Relaxed structures from a DFT study of an O vacancy near the interface of amorphous HfO2 on amorphous InGaZnO4

They can include metastable forms and reference structures, such as a clean host or a free molecule. Learned potentials proposed many of the starting structures, and made any amorphous part.

A periodic cell (Ga20Hf40In20O159Zn20), relaxed in r2SCAN:
259
Lattice="11 0 0 0 11 0 0 0 26.3517" pbc="T T T"
O 7.984 1.066 0.021
O 6.111 8.384 0.081
In 1.778 9.327 0.25
O 5.287 0.098 0.422
O 4.467 5.672 0.38
O 3.482 8.247 0.639
Ga 0.857 4.342 0.715
O 10.332 5.546 0.778
In 9.646 2.096 0.941
Zn 5.285 2.036 1.007
O 0.226 7.915 1.195
O 7.652 9.78 1.505
Zn 6.977 7.45 1.581
O 7.181 5.394 1.723
In 4.947 9.578 1.768
In 1.92 1.056 1.896
In 9.72 9.526 1.895
O 0.827 10.248 1.884
Zn 7.342 0.616 2.039
O 0.73 2.818 1.958
O 1.819 5.385 1.985
Ga 9.024 5.478 2.142
In 3.681 6.555 2.102
O 3.69 2.197 2.18
O 6.691 2.422 2.329
O 8.737 7.389 2.37
O 9.342 0.773 2.624
O 9.242 3.65 2.637
Ga 0.712 6.812 2.603
O 3.318 10.517 2.695
O 5.331 7.758 2.756
Zn 3.043 3.827 2.914
Zn 6.212 4.162 2.994
O 2.118 7.791 3.229
O 5.885 10.906 3.342
O 4.543 4.97 3.405
O 10.448 5.914 3.637
Ga 1.878 9.64 3.552
Zn 4.303 1.012 3.7
In 0.088 3.835 3.79
Zn 8.242 2.408 3.913
O 10.251 9.198 3.931
O 1.331 0.552 4.078
O 1.988 3.922 4.526
In 10.287 0.247 4.574
In 9.038 7.542 4.572
In 5.69 7.219 4.715
Ga 6.881 10.386 4.763
O 7.37 5.985 4.921
O 7.237 8.645 4.881
O 6.76 3.2 4.978
O 10.183 2.482 5.077
O 8.242 0.624 5.196
O 3.786 6.555 5.297
O 2.612 9.526 5.289
O 3.791 1.863 5.4
In 3.412 4.563 5.826
In 2.179 0.523 6.072
Zn 5.521 2.075 6.119
Ga 7.059 4.607 6.108
O 5.98 0.058 6.234
Ga 3.006 7.972 6.151
O 0.174 10.515 6.399
O 9.764 7.443 6.535
O 4.821 8.382 6.718
Ga 10.686 2.999 6.793
O 0.091 4.752 6.87
O 5.386 4.829 6.969
Ga 7.811 0.843 7.072
Zn 0.239 8.633 7.056
O 1.733 7.406 7.289
O 1.081 1.878 7.432
O 8.306 4.647 7.434
Ga 4.971 10.076 7.435
Ga 9.687 5.882 7.471
Zn 5.586 6.855 7.621
O 6.627 2.126 7.735
O 9.347 2.081 7.767
O 3.282 10.721 7.762
O 2.887 4.368 7.853
O 8.653 10.43 7.853
In 10.573 0.364 8.229
Zn 1.401 5.732 8.315
O 7.197 7.198 8.57
Zn 2.248 2.647 8.824
Ga 4.663 4.374 8.821
O 0.779 9.594 8.896
O 5.966 10.352 8.903
In 8.016 3.252 9.061
O 10.394 5.945 9.147
O 4.551 6.265 9.149
In 7.671 9.128 9.14
Ga 2.501 10.185 9.386
Zn 5.647 1.232 9.505
O 4.179 2.683 9.477
O 6.327 4.401 9.923
O 2.111 0.793 10.146
O 1.991 6.093 10.216
O 3.623 8.93 10.157
O 10.139 0.331 10.288
O 9.361 8.472 10.269
O 7.312 1.753 10.428
In 6.415 6.517 10.445
Ga 3.45 7.111 10.422
O 1.248 3.171 10.485
Ga 10.787 9.546 10.496
Ga 9.656 5.674 10.771
O 8.973 3.899 10.907
O 6.498 8.698 11.028
Zn 0.524 1.42 11.13
O 4.795 0.53 11.153
Ga 1.594 4.718 11.397
Ga 4.947 9.729 11.405
In 3.357 1.967 11.485
O 8.182 6.453 11.604
Zn 6.906 3.299 11.679
In 8.246 0.381 11.804
O 4.678 6.645 11.761
O 1.026 9.468 11.783
O 10.994 5.462 12.031
O 3.245 4.063 12.087
In 8.47 8.617 12.274
O 10.799 1.557 12.877
In 9.683 3.264 12.878
Ga 4.405 5.229 12.871
O 7.888 2.098 13.039
O 4.16 9.259 13.012
O 6.135 4.471 13.123
Ga 0.977 8.468 13.238
O 2.571 1.233 13.318
O 6.552 10.699 13.265
Zn 7.531 5.865 13.433
O 1.964 6.851 13.398
O 10.297 7.758 13.701
O 0.852 3.909 13.811
O 7.442 7.755 13.909
O 9.156 4.912 14.027
Zn 5.859 8.962 13.979
Zn 3.272 10.555 14.096
Hf 0.271 5.793 14.156
Hf 1.137 2.017 14.477
Hf 6.848 1.097 14.643
O 4.289 5.619 14.679
O 1.871 9.02 14.783
O 5.064 2.237 14.897
Hf 3.151 7.329 15.201
Zn 8.916 7.629 15.25
O 10.151 2.687 15.422
Hf 5.696 4.155 15.421
O 8.363 0.122 15.497
O 0.423 0.388 15.641
O 7.448 2.991 15.598
O 4.868 8.379 15.56
O 1.649 5.944 15.74
O 2.345 2.643 16.032
O 7.061 5.536 16.022
O 10.096 6.131 15.963
O 3.056 10.962 16.033
O 5.708 10.972 15.986
Hf 8.975 4.29 16.1
Hf 9.695 1.042 16.484
Hf 4.318 1.418 16.625
Hf 1.356 9.874 16.701
O 7.799 8.137 16.767
O 2.509 7.951 17.133
O 10.826 8.341 17.108
Hf 6.046 9.273 17.084
O 4.862 3.782 17.151
O 10.998 4.244 17.415
Hf 0.675 6.499 17.415
Hf 1.826 3.378 17.783
O 10.258 10.64 17.93
O 8.409 4.679 17.973
O 5.312 7.583 18.041
O 5.812 1.49 18.104
Hf 6.875 6.187 18.064
O 9.254 2.079 18.207
Hf 9.107 8.836 18.249
O 7.524 10.137 18.408
O 2.132 10.326 18.436
O 3.35 2.141 18.452
O 2.179 5.27 18.549
O 4.912 10.062 18.648
O 0.832 2.046 18.935
Hf 3.565 8.533 19.019
Hf 5.222 3.194 19.163
Hf 9.915 3.886 19.193
O 10.643 6.064 19.231
O 8.167 7.23 19.172
O 5.86 5.166 19.416
Hf 9.893 0.713 19.653
O 1.672 7.812 19.683
Hf 6.33 0.313 19.769
Hf 2.556 0.792 19.855
O 10.053 8.756 20.04
O 6.876 2.491 20.209
Hf 1.455 5.847 20.39
O 4.582 1.298 20.479
O 8.691 4.833 20.468
O 8.292 0.088 20.716
O 0.552 0.175 20.71
O 0.508 4.124 20.713
O 4.292 7.58 20.651
O 3.012 9.907 20.676
O 9.679 2.402 20.787
O 4.162 3.872 20.78
Hf 9.324 6.718 20.877
Hf 0.816 9.118 21.109
O 2.292 2.048 21.493
O 6.073 9.984 21.484
Hf 4.704 5.724 21.584
Hf 7.684 3.566 21.708
O 0.22 7.002 21.759
O 7.977 7.845 21.834
Hf 0.411 2.418 21.933
O 2.603 5.94 22.013
O 6.574 5.249 22.154
Hf 4.198 2.372 22.334
Hf 4.245 9.241 22.282
Hf 7.993 9.796 22.345
O 2.139 8.678 22.646
O 10.178 9.528 22.584
O 8.989 5.604 22.829
O 4.061 0.244 22.855
O 6.255 2.494 22.878
O 5.131 7.397 23.079
O 4.225 4.322 23.199
O 8.84 2.895 23.27
O 0.595 0.899 23.462
Hf 7.309 6.733 23.525
Hf 1.583 6.948 23.477
O 0.517 3.514 23.559
O 8.589 0.128 23.956
O 7.322 8.79 24.069
O 3.331 2.17 24.32
Hf 9.703 4.481 24.401
Hf 10.451 10.441 24.386
O 6.195 0.345 24.534
O 4.062 9.285 24.502
Hf 7.39 2.034 24.562
O 0.143 6.047 24.616
O 3.005 6.326 24.71
O 5.973 5.851 24.842
Hf 4.199 0.269 24.873
O 0.671 8.641 24.92
Hf 1.253 2.063 25.019
Hf 4.005 4.321 25.159
O 8.559 6.419 25.199
Hf 4.65 7.409 25.271
O 8.197 3.696 25.56
O 5.583 3.069 25.735
Hf 7.319 10.039 25.758
O 10.739 3.287 25.906
Hf 10.207 7.304 25.876
O 9.35 9.275 25.907
O 10.904 0.756 25.96
O 2.259 3.713 26.021
O 2.457 0.399 26.103
Zn 6.755 4.791 26.293

A periodic cell (Ga20Hf40In20O159Zn20), relaxed in r2SCAN:
259
Lattice="11 0 0 0 11 0 0 0 26.3517" pbc="T T T"
O 7.937 1.014 0.025
O 6.134 8.364 0.064
In 1.791 9.29 0.239
O 5.245 0.061 0.449
O 4.468 5.687 0.446
Ga 0.911 4.353 0.71
O 3.508 8.242 0.683
In 9.558 2.165 0.883
O 10.399 5.58 0.864
Zn 5.304 2.002 1.008
O 0.272 7.947 1.127
O 7.667 9.76 1.511
Zn 7.064 7.524 1.589
O 7.239 5.428 1.728
In 4.9 9.563 1.823
O 0.805 10.286 1.831
In 1.926 1.048 1.894
In 9.747 9.58 1.861
O 0.844 2.875 1.988
O 1.902 5.4 1.951
Zn 7.339 0.583 2.056
O 3.716 2.148 2.17
Ga 9.058 5.516 2.241
In 3.719 6.587 2.236
O 6.716 2.412 2.33
O 8.86 7.465 2.308
Ga 0.727 6.784 2.494
O 9.343 0.81 2.595
O 9.287 3.652 2.635
O 5.449 7.75 2.761
O 3.251 10.462 2.796
Zn 2.978 3.76 2.864
Zn 6.267 4.184 2.948
O 2.05 7.839 3.161
O 4.551 4.845 3.428
O 5.892 10.862 3.362
O 10.52 5.932 3.633
Ga 1.663 9.642 3.553
Zn 4.279 0.941 3.702
In 0.153 3.845 3.788
Zn 8.21 2.466 3.859
O 10.415 9.3 3.92
O 1.261 0.671 4.059
In 10.244 0.386 4.588
O 2.042 4.051 4.557
O 7.764 6.016 4.603
In 9.222 7.618 4.551
In 5.923 7.196 4.727
Ga 6.89 10.416 4.816
O 3.82 6.838 4.868
O 6.818 3.348 4.979
O 7.384 8.699 4.954
O 8.207 0.752 5.149
O 10.225 2.664 5.192
O 3.786 1.79 5.353
O 2.204 9.531 5.372
In 3.712 4.825 5.503
Zn 5.473 2.229 6.04
Ga 7.348 4.818 5.959
Ga 3.086 8.059 5.985
In 2.073 0.668 6.059
O 5.98 0.178 6.237
O 5.69 5.585 6.325
O 9.988 7.522 6.51
O 0.045 10.716 6.463
O 4.804 8.555 6.647
Zn 0.484 8.781 6.804
Ga 10.703 3.106 6.931
Ga 7.758 1.061 7.023
O 1.918 7.41 7.208
Ga 4.87 10.249 7.389
O 1.074 1.964 7.506
O 3.345 4.443 7.534
O 0.168 4.802 7.454
O 8.427 4.892 7.456
Zn 5.586 7.048 7.623
O 9.27 2.19 7.744
O 6.545 2.36 7.652
Ga 9.838 6.118 7.651
O 3.142 10.779 7.728
O 8.468 10.601 7.845
Zn 1.855 5.68 8.076
In 10.409 0.349 8.363
O 7.186 7.369 8.585
O 0.691 9.452 8.808
O 5.737 10.52 8.941
In 7.96 3.373 9.002
Ga 4.576 4.396 8.966
Zn 2.072 2.393 9.056
O 4.559 6.329 9.11
In 7.46 9.333 9.13
Ga 2.403 10.1 9.315
O 10.295 6.67 9.415
Zn 5.474 1.345 9.618
O 4.001 2.731 9.568
O 6.274 4.486 9.85
O 2.053 6.04 10.079
Ga 10.8 8.434 10.083
O 3.545 8.956 10.192
O 2.006 0.602 10.254
O 10.091 0.859 10.285
O 9.118 8.997 10.339
O 7.197 1.902 10.356
In 6.417 6.607 10.419
Ga 3.464 7.14 10.412
O 1.336 3.092 10.708
O 9.02 3.979 10.808
Ga 9.616 5.729 10.883
O 6.357 8.781 11.009
O 4.707 0.666 11.325
Ga 1.645 4.744 11.374
Zn 0.501 0.309 11.496
In 8.412 0.53 11.508
Ga 4.862 9.848 11.487
In 3.121 1.998 11.611
O 8.15 6.565 11.602
O 0.717 9.148 11.58
Zn 6.844 3.268 11.733
O 4.684 6.657 11.742
O 0.063 5.545 11.99
O 3.256 4.121 12.158
In 8.17 8.905 12.327
In 9.827 3.132 12.668
Ga 4.431 5.273 12.892
O 10.744 1.301 12.966
O 7.917 2.053 12.963
O 4.044 9.213 13.018
O 6.149 4.478 13.107
Ga 0.944 8.363 13.206
O 6.501 10.475 13.257
O 2.441 1.073 13.371
Zn 7.607 5.851 13.416
O 1.977 6.777 13.381
O 0.745 3.775 13.717
O 10.327 7.641 13.785
O 9.181 4.767 13.921
O 7.413 7.733 13.912
Zn 5.726 8.813 14.005
Hf 0.237 5.702 14.146
Zn 3.236 10.473 14.195
Hf 6.843 0.971 14.519
Hf 1.042 1.921 14.54
O 4.302 5.587 14.706
O 5.062 2.13 14.805
O 1.809 8.958 14.761
Hf 3.095 7.246 15.209
Zn 8.936 7.617 15.236
O 8.333 0.027 15.434
Hf 5.686 4.04 15.371
O 10.145 2.589 15.486
O 7.423 2.871 15.568
O 4.786 8.319 15.597
O 0.369 0.289 15.695
O 1.619 5.836 15.715
O 10.062 6.012 15.932
O 2.305 2.575 16.022
Hf 8.937 4.191 16.035
O 7.053 5.426 15.971
O 5.705 10.906 15.954
O 3.026 10.886 16.105
Hf 9.622 0.941 16.498
Hf 4.343 1.352 16.599
Hf 1.313 9.78 16.736
O 7.782 8.05 16.759
O 4.812 3.605 17.072
O 2.453 7.86 17.133
O 10.778 8.234 17.107
Hf 6.026 9.215 17.086
O 0.017 4.178 17.431
Hf 0.629 6.38 17.399
Hf 1.832 3.296 17.791
O 8.447 4.616 17.924
O 10.226 10.552 17.94
Hf 6.904 6.123 17.997
O 5.312 7.513 18.041
O 5.814 1.401 18.097
O 9.23 1.99 18.229
Hf 9.085 8.751 18.263
O 3.343 2.041 18.446
O 7.498 10.056 18.395
O 2.077 10.223 18.475
O 2.173 5.2 18.552
O 4.886 9.989 18.645
O 0.818 1.975 18.947
Hf 3.565 8.439 19.03
Hf 5.218 3.108 19.139
Hf 9.907 3.808 19.179
O 5.917 5.011 19.249
O 10.639 6.003 19.24
O 8.164 7.146 19.174
Hf 9.901 0.639 19.665
O 1.677 7.745 19.71
Hf 6.321 0.239 19.774
Hf 2.563 0.708 19.855
O 10.045 8.696 20.047
O 6.865 2.401 20.206
Hf 1.445 5.788 20.392
O 4.578 1.228 20.484
O 8.691 4.756 20.47
O 8.283 0.013 20.699
O 0.563 0.117 20.732
O 0.499 4.06 20.706
O 4.277 7.477 20.665
O 3.034 9.833 20.681
O 9.674 2.324 20.807
O 4.221 3.835 20.797
Hf 9.314 6.651 20.887
Hf 0.814 9.052 21.11
O 2.304 2.005 21.469
O 6.064 9.921 21.489
Hf 7.644 3.506 21.69
Hf 4.65 5.673 21.687
O 0.209 6.953 21.768
O 7.961 7.789 21.828
Hf 0.422 2.353 21.911
O 2.559 5.861 22.049
O 6.561 5.206 22.141
Hf 4.189 2.313 22.343
Hf 4.238 9.193 22.301
Hf 7.998 9.741 22.342
O 2.137 8.621 22.646
O 10.162 9.494 22.584
O 8.986 5.591 22.841
O 4.053 0.183 22.862
O 6.224 2.436 22.878
O 5.13 7.352 23.114
O 4.207 4.274 23.245
O 8.764 2.897 23.293
O 0.615 0.857 23.46
O 0.475 3.46 23.546
Hf 7.295 6.693 23.527
Hf 1.566 6.911 23.503
O 8.571 0.097 23.946
O 7.344 8.736 24.068
O 3.327 2.103 24.318
Hf 9.704 4.434 24.393
Hf 10.442 10.423 24.379
O 6.17 0.296 24.548
O 4.024 9.234 24.528
Hf 7.342 1.997 24.583
O 0.12 6.013 24.636
O 3 6.303 24.734
Hf 4.173 0.221 24.887
O 5.953 5.788 24.86
O 0.654 8.613 24.903
Hf 1.249 2.046 25.017
Hf 4.056 4.315 25.215
O 8.532 6.32 25.237
Hf 4.644 7.379 25.336
O 5.624 3.033 25.733
O 8.273 3.59 25.662
Hf 7.312 10.002 25.757
O 10.845 0.79 25.933
O 10.788 3.32 25.927
Hf 10.183 7.279 25.889
O 9.342 9.253 25.898
O 2.303 3.679 26.018
O 2.423 0.368 26.103
Zn 6.89 4.835 26.281

A periodic cell (Ga20Hf40In20O159Zn20), relaxed in r2SCAN:
259
Lattice="11 0 0 0 11 0 0 0 26.3517" pbc="T T T"
O 7.942 1.027 0.043
O 6.123 8.361 0.067
In 1.791 9.288 0.227
O 4.458 5.673 0.434
O 5.258 0.043 0.454
Ga 0.891 4.331 0.7
O 3.502 8.235 0.673
O 10.386 5.554 0.829
In 9.59 2.118 0.908
Zn 5.314 1.984 1.008
O 0.271 7.921 1.128
O 7.669 9.742 1.515
Zn 7.052 7.488 1.57
O 7.228 5.396 1.718
In 4.912 9.536 1.823
O 0.814 10.254 1.839
In 1.935 1.019 1.901
In 9.748 9.541 1.865
O 0.81 2.827 1.963
O 1.891 5.36 1.955
Zn 7.344 0.554 2.088
O 3.716 2.128 2.17
Ga 9.053 5.475 2.206
In 3.714 6.561 2.211
O 8.844 7.422 2.301
O 6.693 2.362 2.383
Ga 0.73 6.762 2.496
O 9.348 0.769 2.614
O 9.272 3.617 2.625
Zn 2.992 3.75 2.846
O 5.438 7.708 2.759
O 3.271 10.439 2.8
Zn 6.286 4.147 2.944
O 2.07 7.8 3.153
O 4.577 4.813 3.436
O 5.897 10.812 3.387
O 10.517 5.892 3.611
Ga 1.699 9.604 3.553
Zn 4.308 0.931 3.701
In 0.152 3.811 3.772
Zn 8.23 2.422 3.905
O 10.403 9.234 3.916
O 1.278 0.608 4.066
O 2.044 3.995 4.538
In 9.199 7.553 4.536
In 10.249 0.318 4.583
O 7.752 5.92 4.608
In 5.907 7.094 4.709
Ga 6.875 10.33 4.843
O 3.813 6.758 4.899
O 7.357 8.605 4.957
O 10.196 2.6 5.141
O 6.835 3.244 5.056
O 8.209 0.646 5.18
O 3.81 1.762 5.365
O 2.214 9.45 5.383
In 3.727 4.732 5.503
Ga 7.351 4.739 5.99
Ga 3.102 7.984 6.023
In 2.107 0.587 6.056
Zn 5.499 2.127 6.099
O 5.988 0.081 6.29
O 5.7 5.515 6.367
O 0.053 10.659 6.44
O 9.983 7.438 6.486
O 4.814 8.479 6.676
Zn 0.479 8.709 6.752
Ga 10.69 3.005 6.885
Ga 7.765 0.931 7.054
O 1.904 7.326 7.213
O 0.161 4.712 7.354
O 1.088 1.909 7.466
O 3.357 4.316 7.535
O 8.422 4.797 7.492
Ga 4.891 10.142 7.473
Ga 9.834 6.022 7.612
Zn 5.706 7.029 7.627
O 9.268 2.096 7.709
O 3.174 10.749 7.745
O 6.547 2.211 7.756
O 8.492 10.472 7.877
Zn 1.835 5.56 8.004
In 10.417 0.235 8.354
O 7.248 7.334 8.673
O 0.67 9.401 8.739
Zn 2.253 2.444 8.857
Ga 4.646 4.394 8.949
O 5.823 10.403 8.995
In 8.035 3.248 9.077
O 4.615 6.286 9.068
In 7.586 9.266 9.291
Ga 2.341 10.066 9.329
O 10.306 6.53 9.368
Zn 5.583 1.306 9.529
O 4.079 2.729 9.554
O 6.332 4.452 9.873
O 3.655 8.887 9.907
O 2.103 5.864 9.972
Ga 10.963 8.224 10.024
O 1.99 0.646 10.151
O 9.896 0.891 10.198
Ga 3.409 7.09 10.272
O 9.337 8.909 10.429
O 7.213 1.842 10.459
In 6.407 6.593 10.484
O 1.357 3.082 10.568
O 9.047 3.909 10.904
Ga 9.624 5.653 10.886
O 4.678 0.584 11.142
Zn 0.457 1.363 11.134
O 6.407 8.764 11.118
O 1.282 8.569 11.234
Ga 4.84 9.776 11.203
Ga 1.62 4.708 11.377
In 3.234 2.006 11.497
O 8.185 6.534 11.609
In 8.441 0.444 11.67
Zn 6.806 3.281 11.733
O 4.597 6.666 11.69
O 0.116 5.645 11.954
O 3.24 4.098 12.126
In 8.667 8.709 12.453
O 3.769 9.274 12.735
O 10.766 1.46 12.909
Ga 4.322 5.32 12.909
Ga 2.062 8.482 12.855
O 7.834 2.039 13.03
In 9.653 3.187 12.98
O 6.095 4.522 13.089
O 2.571 1.275 13.334
Zn 7.523 5.896 13.427
O 2.226 6.683 13.375
O 5.828 10.746 13.485
O 0.728 3.926 13.74
O 10.151 7.681 13.705
Zn 5.755 8.841 13.83
O 7.359 7.785 13.871
O 9.135 4.914 13.989
Zn 3.825 10.877 14
Hf 0.245 5.943 14.08
Hf 1.121 2.05 14.483
Hf 6.807 1.069 14.625
O 4.337 5.586 14.743
O 1.919 8.823 14.719
O 5.039 2.223 14.916
Zn 8.877 7.62 15.249
Hf 3.174 7.23 15.316
O 8.363 0.075 15.373
O 10.125 2.657 15.396
Hf 5.721 4.129 15.422
O 4.842 8.408 15.476
O 7.45 2.95 15.587
O 0.427 0.389 15.672
O 1.579 5.932 15.722
O 3.136 10.968 15.893
O 2.306 2.656 16.042
O 7.077 5.521 16.002
O 10.063 6.118 15.972
O 5.771 0.035 16.132
Hf 8.986 4.293 16.099
Hf 9.651 0.998 16.453
Hf 1.495 9.854 16.522
Hf 4.337 1.435 16.678
O 7.776 8.119 16.757
O 10.836 8.362 17.107
Hf 6.027 9.259 17.074
O 4.898 3.758 17.16
O 2.513 7.91 17.162
O 10.944 4.213 17.41
Hf 0.62 6.502 17.403
Hf 1.771 3.362 17.8
O 10.097 10.637 17.941
O 8.364 4.653 17.966
O 5.262 7.552 17.99
Hf 6.844 6.166 18.062
O 5.799 1.496 18.163
O 9.232 2.08 18.177
Hf 9.092 8.814 18.241
O 2.144 10.341 18.328
O 7.457 10.071 18.425
O 3.326 2.152 18.462
O 2.14 5.254 18.537
O 4.878 10.039 18.649
O 0.796 2.01 18.944
Hf 3.536 8.517 19.022
Hf 5.207 3.193 19.199
Hf 9.863 3.874 19.193
O 10.606 6.044 19.222
O 8.123 7.204 19.168
O 5.824 5.172 19.436
Hf 9.865 0.718 19.639
O 1.641 7.798 19.684
Hf 6.299 0.277 19.781
Hf 2.523 0.758 19.829
O 10.019 8.704 20.043
O 6.849 2.491 20.244
Hf 1.423 5.835 20.384
O 4.551 1.269 20.489
O 8.65 4.824 20.471
O 0.526 0.138 20.683
O 8.269 0.068 20.705
O 0.489 4.102 20.694
O 4.271 7.566 20.655
O 2.97 9.886 20.655
O 9.643 2.4 20.796
O 4.136 3.854 20.805
Hf 9.291 6.707 20.872
Hf 0.779 9.092 21.11
O 2.27 2.016 21.482
O 6.048 9.958 21.496
Hf 4.676 5.708 21.598
Hf 7.662 3.557 21.733
O 0.191 6.973 21.763
O 7.944 7.818 21.84
Hf 0.396 2.401 21.919
O 2.575 5.918 22.01
O 6.543 5.231 22.173
Hf 4.172 2.339 22.343
Hf 4.213 9.208 22.286
Hf 7.973 9.775 22.342
O 2.119 8.649 22.634
O 10.149 9.515 22.576
O 8.956 5.574 22.842
O 4.036 0.201 22.862
O 6.228 2.469 22.9
O 5.116 7.378 23.095
O 4.2 4.299 23.22
O 8.804 2.88 23.298
O 0.584 0.879 23.451
Hf 7.28 6.712 23.535
Hf 1.567 6.926 23.483
O 0.492 3.492 23.55
O 8.563 0.113 23.954
O 7.327 8.764 24.071
O 3.325 2.125 24.322
Hf 9.693 4.45 24.404
Hf 10.431 10.429 24.379
O 4.014 9.246 24.52
O 6.168 0.313 24.555
Hf 7.359 2.003 24.58
O 0.116 6.028 24.615
O 2.986 6.312 24.727
Hf 4.176 0.231 24.881
O 5.94 5.809 24.856
O 0.651 8.624 24.895
Hf 1.244 2.044 25.012
Hf 4.034 4.313 25.184
O 8.53 6.355 25.229
Hf 4.63 7.387 25.317
O 8.235 3.625 25.629
O 5.602 3.044 25.752
Hf 7.302 10.009 25.767
O 10.862 0.764 25.94
O 10.761 3.29 25.915
Hf 10.185 7.285 25.876
O 9.34 9.257 25.899
O 2.28 3.686 26.004
O 2.431 0.371 26.103
Zn 6.82 4.808 26.281
